Relaxed structures from a DFT study of these cases:
- solid In(iPr-amd)2Cl; molecular crystal, 2 formula units per primitive cell
- gaseous In(iPr-amd)2Cl; 2 formula units per primitive cell

They can include metastable forms, forms that only their symmetry keeps from distorting, and reference structures, such as a clean host or a free molecule. Many lattices were held, and may come from another functional.

The crystal (InC16H34N4Cl), relaxed in rev-vdW-DF2 with the lattice free:
{"group": "C2/c", "cell": {"a": 11.527, "b": 13.029, "c": 13.997, "beta": 107.09}, "sites": [["C", "8f", 0.006, 0.2518, 0.5058], ["C", "8f", 0.0604, 0.3354, 0.9535], ["C", "8f", 0.0701, 0.1535, 0.0171], ["C", "8f", 0.1376, 0.3357, 0.4185], ["C", "8f", 0.1805, 0.4995, 0.2519], ["C", "8f", 0.1965, 0.1555, 0.7683], ["C", "8f", 0.2153, 0.3899, 0.5097], ["C", "8f", 0.2471, 0.4028, 0.3019], ["Cl", "4e", 0, 0.0647, 0.25], ["H", "8f", 0.0069, 0.4068, 0.9376], ["H", "8f", 0.0229, 0.0929, 0.046], ["H", "8f", 0.0772, 0.3096, 0.8837], ["H", "8f", 0.0895, 0.125, 0.9492], ["H", "8f", 0.0909, 0.2334, 0.5652], ["H", "8f", 0.1076, 0.4779, 0.1839], ["H", "8f", 0.134, 0.1057, 0.7932], ["H", "8f", 0.1386, 0.46, 0.8025], ["H", "8f", 0.1463, 0.2236, 0.7312], ["H", "8f", 0.1489, 0.3529, 0.008], ["H", "8f", 0.1574, 0.1681, 0.0744], ["H", "8f", 0.1791, 0.4675, 0.5143], ["H", "8f", 0.1792, 0.0733, 0.6312], ["H", "8f", 0.1904, 0.102, 0.4914], ["H", "8f", 0.2155, 0.3486, 0.5783], ["H", "8f", 0.2312, 0.3181, 0.1656], ["H", "8f", 0.2437, 0.4479, 0.7309], ["In", "4e", 0, 0.2501, 0.25], ["N", "8f", 0.0367, 0.2844, 0.4163], ["N", "8f", 0.1638, 0.3342, 0.3313]]}

A free molecule (16 C, 1 Cl, 34 H, 1 In and 4 N atoms), relaxed in rev-vdW-DF2:
56
pbc="F F F"
H -3.074 1.399 2.208
H -4.22 0.236 1.508
H -3.947 1.811 0.717
H 4.393 0.082 -0.91
H 4.175 -1.394 0.066
H 3.948 0.205 0.805
H -1.881 -2.704 2.401
H -3.623 -3.075 2.515
H -3.032 -1.428 2.863
H -3 -2.919 -1.216
H -3.576 -3.967 0.118
H -1.843 -3.577 -0.04
H -0.267 2.879 -1.903
H -0.972 4.372 -1.227
H -2.027 3.133 -1.971
H -0.186 2.359 1.877
H 0.113 3.918 1.055
H 0.85 2.414 0.426
H 3.549 2.94 -2.769
H 3.552 2.38 -1.074
H 2.058 3.027 -1.793
H 1.455 0.085 -4.108
H 0.791 1.648 -3.585
H 2.289 1.607 -4.551
H 0.077 -3.228 1.248
H 1.319 -3.736 2.423
H 1.649 -3.827 0.667
H 1.492 0.038 2.625
H 1.234 -1.448 3.585
H -0.019 -0.89 2.437
H -4.097 -1.59 0.577
H -2.163 3.009 0.505
H 3.478 0.455 -2.709
H 2.791 -1.858 1.658
Cl -0.882 -1.617 -3.039
C -2.337 0.398 0.453
C 2.331 -0.408 -0.473
N -2.119 -0.908 0.323
N -1.46 1.164 -0.209
N 1.79 0.304 -1.456
N 1.455 -1.174 0.189
C -3.462 0.988 1.262
C 3.795 -0.379 -0.116
C -2.892 -2.307 2.216
C -2.863 -3.175 -0.156
C -1.129 3.29 -1.355
C -0.052 2.84 0.895
C 2.955 2.423 -1.998
C 1.727 1.091 -3.759
C 1.158 -3.237 1.455
C 1.067 -0.978 2.603
C -3.058 -1.947 0.733
C -1.273 2.591 -0.002
C 2.553 1.02 -2.474
C 1.701 -1.806 1.476
In -0.289 -0.53 -0.995

A free molecule (16 C, 1 Cl, 34 H, 1 In and 4 N atoms), relaxed in rev-vdW-DF2:
56
pbc="F F F"
H -1.37 -3.925 0.693
H -0.74 -3.785 2.35
H 0.32 -4.349 1.03
H -1.398 3.914 -1.675
H -1.971 2.576 -2.69
H -0.395 3.327 -3.028
H 0.042 0.714 3.706
H -0.76 -0.166 5.035
H -1.673 0.228 3.554
H 1.876 -1.115 3.677
H 1.41 -2.823 3.474
H 1.03 -1.978 4.999
H 2.352 -2.079 -2.024
H 1.803 -3.617 -2.746
H 2.312 -3.556 -1.034
H -1.45 -1.763 -2.228
H -0.404 -2.534 -3.455
H 0.064 -0.968 -2.726
H 3.307 0.638 -1.704
H 3.632 1.325 -3.318
H 2.388 0.061 -3.126
H 1.678 4.069 -1.627
H 2.892 3.039 -0.827
H 3.206 3.688 -2.467
H -1.953 2.24 2.262
H -3.512 2.928 1.725
H -1.972 3.693 1.237
H -3.146 -0.092 -0.52
H -4.19 0.679 0.708
H -2.638 -0.071 1.187
H -1.018 -2.161 3.562
H -0.173 -3.625 -1.205
H 1.333 2.288 -3.374
H -2.927 2.374 -0.648
Cl 2.6 1.05 1.555
C -0.082 -2.23 0.993
C -0.429 2.024 -1.299
N -0.155 -1.235 1.876
N 0.362 -1.853 -0.209
N 0.771 1.483 -1.507
N -1.034 1.581 -0.193
C -0.488 -3.65 1.292
C -1.075 3.018 -2.227
C -0.689 -0.077 3.941
C 1.097 -1.859 3.906
C 1.789 -3.005 -1.831
C -0.406 -1.945 -2.525
C 2.841 0.946 -2.655
C 2.431 3.283 -1.797
C -2.471 2.73 1.423
C -3.146 0.511 0.401
C -0.246 -1.402 3.32
C 0.353 -2.674 -1.41
C 1.789 2.025 -2.397
C -2.417 1.841 0.176
In 0.65 0.262 0.388
